Relaxed structures from a DFT study of F on O's site in amorphous In-Ga-Zn oxide (In:Ga:Zn = 2:2:1)

They can include metastable forms and reference structures, such as a clean host or a free molecule. Learned potentials proposed many of the starting structures, and made any amorphous part.

A periodic cell (FGa28In28O97Zn14, charge +1), relaxed in r2SCAN:
168
Lattice="12.9176 0 0 0 12.9176 0 0 0 12.9176" pbc="T T T"
O 4.959 0.769 0.058
O 7.575 7.861 0.068
Ga 8.59 11.542 0.233
O 0.824 11.444 0.278
Ga 1.397 6.859 0.412
In 1.096 0.574 0.541
Ga 9.176 3.478 0.465
O 3.927 3.783 0.593
In 4.396 5.878 0.648
O 0.877 2.633 0.748
In 9.099 6.565 0.708
O 1.941 8.591 0.778
Ga 11.809 11.072 0.947
In 12.195 4.025 1.047
O 7.717 0.022 1.055
O 10.702 2.411 1.117
O 12.563 6.353 1.106
O 11.888 0.075 1.196
O 9.935 10.718 1.17
Ga 3.742 9.383 1.295
O 10.149 4.855 1.446
O 4.752 11.139 1.431
O 7.682 2.804 1.498
O 4.86 7.836 1.492
Zn 4.12 0.139 1.713
O 2.399 5.822 1.692
Ga 6.651 8.033 1.663
In 2.34 3.629 1.908
O 2.306 0.436 2.284
O 7.521 6.46 2.267
O 10.148 7.687 2.292
Zn 9.288 9.397 2.397
Zn 1.183 9.281 2.496
O 12.436 10.252 2.522
O 7.319 9.441 2.625
In 6.926 4.344 2.685
O 5.043 5.138 2.736
Ga 11.774 6.974 2.744
O 0.468 4.309 2.797
In 7.512 1.095 2.857
O 2.968 9.817 2.915
In 11.338 1.244 2.968
O 5.499 0.402 3.063
In 6.039 11.095 3.064
Zn 10.093 4.595 3.363
O 9.424 0.623 3.469
O 0.351 7.751 3.649
O 3.136 2.669 3.705
In 1.661 6.082 3.836
Ga 1.969 1.2 3.916
O 10.98 3.04 3.954
O 9.888 10.404 3.994
Zn 4.942 1.913 4.118
O 11.502 5.741 4.132
Zn 8.124 6.837 4.103
O 0.224 1.767 4.22
O 6.781 2.65 4.202
O 8.359 4.823 4.174
Ga 4.844 6.176 4.248
O 3.374 7.228 4.168
Ga 11.801 10.656 4.166
O 7.44 11.936 4.407
Ga 12.641 3.729 4.486
Ga 9.281 12.092 4.514
O 11.772 12.467 4.545
O 6.247 7.29 4.707
In 3.522 9.243 4.836
O 5.111 10.569 4.866
O 1.399 4.412 5.134
O 9.352 7.368 5.404
O 1.623 9.831 5.488
O 1.833 0.329 5.582
Zn 3.145 3.593 5.642
O 4.552 5.013 5.702
O 11.732 9.647 5.696
Ga 12.851 0.436 5.825
In 8.135 3.498 5.752
In 9.505 9.322 5.801
Zn 10.636 5.921 5.942
O 4.302 1.774 5.955
In 0.283 8.179 5.983
In 6.487 11.326 6.226
O 1.683 6.682 6.276
O 9.462 11.705 6.309
O 9.531 2.127 6.447
O 11.982 4.195 6.358
Ga 6.239 7.93 6.422
O 7.438 9.343 6.718
O 4.483 8.507 6.825
O 6.906 0.445 6.925
O 9.312 4.8 7.003
Ga 5.726 1.881 7.121
Ga 1.381 10.619 7.148
O 12.205 1.493 7.224
O 6.509 3.524 7.18
O 11.852 6.951 7.21
O 12.912 11.857 7.244
In 3.082 0.573 7.262
Ga 10.968 2.98 7.301
In 0.829 4.95 7.289
Ga 5.463 5.078 7.314
O 6.818 6.391 7.356
In 9.025 0.455 7.511
O 2.456 3.508 7.486
Zn 11.098 11.101 7.474
In 3.091 7.215 7.782
O 10.074 9.473 7.847
O 2.89 11.443 7.76
O 1.194 8.943 7.967
O 5.748 11.154 8.153
Ga 8.316 5.651 8.293
Ga 10.748 7.807 8.365
O 4.723 1.238 8.55
O 4.508 5.865 8.644
O 9.086 7.215 8.838
In 8.132 9.205 8.819
O 10.601 12.514 8.802
In 4.14 10.207 8.914
F 8.156 11.372 8.852
O 1.877 1.052 8.991
O 1.658 6.19 8.981
In 12.551 0.371 9.055
O 10.54 3.16 9.11
Ga 2.045 2.939 9.168
O 0.359 3.727 9.197
In 6.239 12.882 9.237
O 8.169 1.1 9.306
O 7.775 4.574 9.706
In 0.675 7.852 9.739
O 3.747 8.332 9.694
Zn 8.761 2.865 9.927
O 11.621 8.332 9.888
Zn 5.319 7 10.088
O 6.54 8.618 10.081
O 0.781 11.893 10.248
Zn 9.169 12.481 10.198
Ga 11.928 3.287 10.352
O 3.989 11.758 10.417
Ga 2.431 12.76 10.404
O 2.914 3.632 10.601
Zn 2.269 5.43 10.738
O 9.03 9.58 10.778
O 12.117 1.485 10.866
O 1.562 9.288 10.929
O 6.745 12.651 11.172
Ga 6.86 4.639 11.363
Ga 10.63 8.925 11.372
O 6.069 2.945 11.471
O 0.67 6.512 11.538
Ga 3.119 8.522 11.52
Ga 7.447 9.05 11.649
Ga 0.564 10.64 11.592
O 5.604 5.917 11.682
O 2.454 0.931 11.862
O 8.998 2.269 11.888
In 4.021 2.445 11.948
O 11.6 4.23 11.887
O 9.754 12.315 11.934
Zn 11.774 6.157 11.992
O 3.085 6.739 12.057
O 10.331 7.313 12.136
O 11.815 10.076 12.181
In 5.25 11.57 12.267
In 10.791 1.084 12.441
O 4.217 9.653 12.373
In 7.029 1.393 12.491
O 8.178 4.874 12.634
O 7.114 10.525 12.676

A periodic cell (FGa28In28O97Zn14, charge +1), relaxed in HSE06:
168
Lattice="12.9176 0 0 0 12.9176 0 0 0 12.9176" pbc="T T T"
O 4.95 0.774 0.066
O 7.609 7.891 0.085
Ga 8.593 11.565 0.228
O 0.795 11.466 0.266
Ga 1.396 6.86 0.413
Ga 9.17 3.483 0.456
In 1.104 0.574 0.574
O 3.896 3.796 0.593
In 4.387 5.879 0.645
In 9.109 6.563 0.701
O 0.871 2.619 0.782
O 1.95 8.586 0.773
Ga 11.804 11.086 0.948
O 7.735 0.067 1.024
In 12.189 4.006 1.049
O 10.69 2.409 1.109
O 12.572 6.344 1.108
O 11.881 0.09 1.204
O 9.93 10.746 1.175
Ga 3.755 9.374 1.302
O 10.154 4.851 1.433
O 4.778 11.128 1.449
O 7.684 2.841 1.505
O 4.874 7.829 1.473
Zn 4.143 0.127 1.732
O 2.395 5.821 1.69
Ga 6.662 8.023 1.665
In 2.327 3.633 1.914
O 2.32 0.423 2.3
O 7.534 6.452 2.258
O 10.157 7.691 2.272
Zn 9.292 9.402 2.388
Zn 1.181 9.283 2.49
O 12.438 10.271 2.523
O 7.313 9.439 2.62
In 6.93 4.356 2.698
O 5.059 5.147 2.733
Ga 11.768 6.962 2.735
In 7.517 1.129 2.818
O 0.461 4.311 2.787
O 2.975 9.789 2.918
In 11.318 1.225 2.979
O 5.538 0.396 3.071
In 6.03 11.074 3.098
Zn 10.093 4.574 3.348
O 9.395 0.602 3.475
O 0.343 7.74 3.644
O 3.134 2.665 3.699
In 1.651 6.09 3.81
Ga 1.969 1.201 3.921
O 10.991 3.024 3.938
O 9.885 10.4 4.004
Zn 4.952 1.905 4.126
O 11.487 5.731 4.118
Zn 8.116 6.826 4.108
O 0.23 1.772 4.224
O 6.791 2.651 4.196
O 8.364 4.812 4.176
O 3.365 7.207 4.171
Ga 11.792 10.669 4.164
Ga 4.838 6.167 4.253
Ga 12.645 3.73 4.477
O 7.419 11.86 4.46
Ga 9.238 12.071 4.516
O 11.791 12.478 4.534
O 6.247 7.27 4.71
In 3.515 9.216 4.839
O 5.086 10.555 4.882
O 1.398 4.444 5.113
O 9.353 7.387 5.386
O 1.637 9.814 5.501
O 1.837 0.347 5.593
Zn 3.136 3.604 5.637
O 4.561 5.005 5.705
O 11.739 9.653 5.687
Ga 12.857 0.446 5.823
In 8.133 3.501 5.754
In 9.513 9.322 5.807
Zn 10.63 5.932 5.928
O 4.298 1.762 5.957
In 0.289 8.187 5.998
O 1.682 6.696 6.31
In 6.452 11.282 6.256
O 9.485 11.716 6.305
O 12 4.186 6.354
Ga 6.242 7.91 6.423
O 9.52 2.138 6.462
O 7.434 9.324 6.738
O 4.48 8.458 6.792
O 6.901 0.416 6.938
O 9.307 4.803 6.99
Ga 5.726 1.863 7.112
Ga 1.378 10.624 7.144
O 12.198 1.489 7.226
O 6.503 3.507 7.165
O 11.844 6.959 7.188
O 0.002 11.867 7.234
In 3.083 0.566 7.27
Ga 10.974 2.984 7.296
In 0.832 4.964 7.281
Ga 5.47 5.071 7.314
O 6.826 6.373 7.351
In 9.028 0.453 7.494
O 2.443 3.533 7.481
Zn 11.108 11.097 7.452
In 3.108 7.207 7.792
O 10.079 9.462 7.842
O 2.885 11.445 7.757
O 1.142 8.971 7.975
O 5.721 11.143 8.179
Ga 8.323 5.64 8.293
Ga 10.759 7.802 8.361
O 4.732 1.213 8.536
O 4.524 5.874 8.64
O 9.1 7.201 8.825
In 8.146 9.173 8.826
O 10.609 12.51 8.777
F 8.148 11.341 8.863
In 12.543 0.373 9.044
O 1.883 1.068 8.99
O 1.664 6.214 8.987
In 4.1 10.252 8.968
O 10.546 3.183 9.101
Ga 2.043 2.955 9.161
O 0.363 3.744 9.197
In 6.265 12.879 9.213
O 8.187 1.078 9.295
O 7.77 4.564 9.7
In 0.688 7.868 9.742
O 3.743 8.363 9.7
Zn 8.773 2.856 9.919
O 11.629 8.297 9.889
Zn 5.319 7.007 10.105
O 6.572 8.595 10.095
Zn 9.209 12.45 10.171
Ga 11.931 3.291 10.342
O 0.766 11.921 10.252
Ga 2.406 12.796 10.427
O 3.934 11.762 10.457
O 2.916 3.63 10.598
Zn 2.269 5.437 10.738
O 12.083 1.486 10.843
O 9.05 9.559 10.773
O 1.553 9.303 10.936
O 6.687 12.67 11.156
Ga 6.864 4.639 11.364
Ga 10.645 8.906 11.371
O 6.055 2.956 11.493
O 0.683 6.528 11.545
Ga 3.104 8.537 11.54
Ga 0.547 10.658 11.583
O 5.612 5.913 11.697
Ga 7.468 9.059 11.654
O 2.437 0.957 11.883
O 8.986 2.272 11.885
O 11.632 4.218 11.889
O 9.748 12.339 11.926
In 4.011 2.456 11.965
Zn 11.791 6.143 11.999
O 3.097 6.75 12.054
O 10.351 7.306 12.146
O 11.805 10.087 12.173
In 5.24 11.579 12.276
In 10.787 1.097 12.437
O 4.204 9.671 12.384
In 7.019 1.389 12.454
O 8.2 4.884 12.61
O 7.126 10.555 12.641
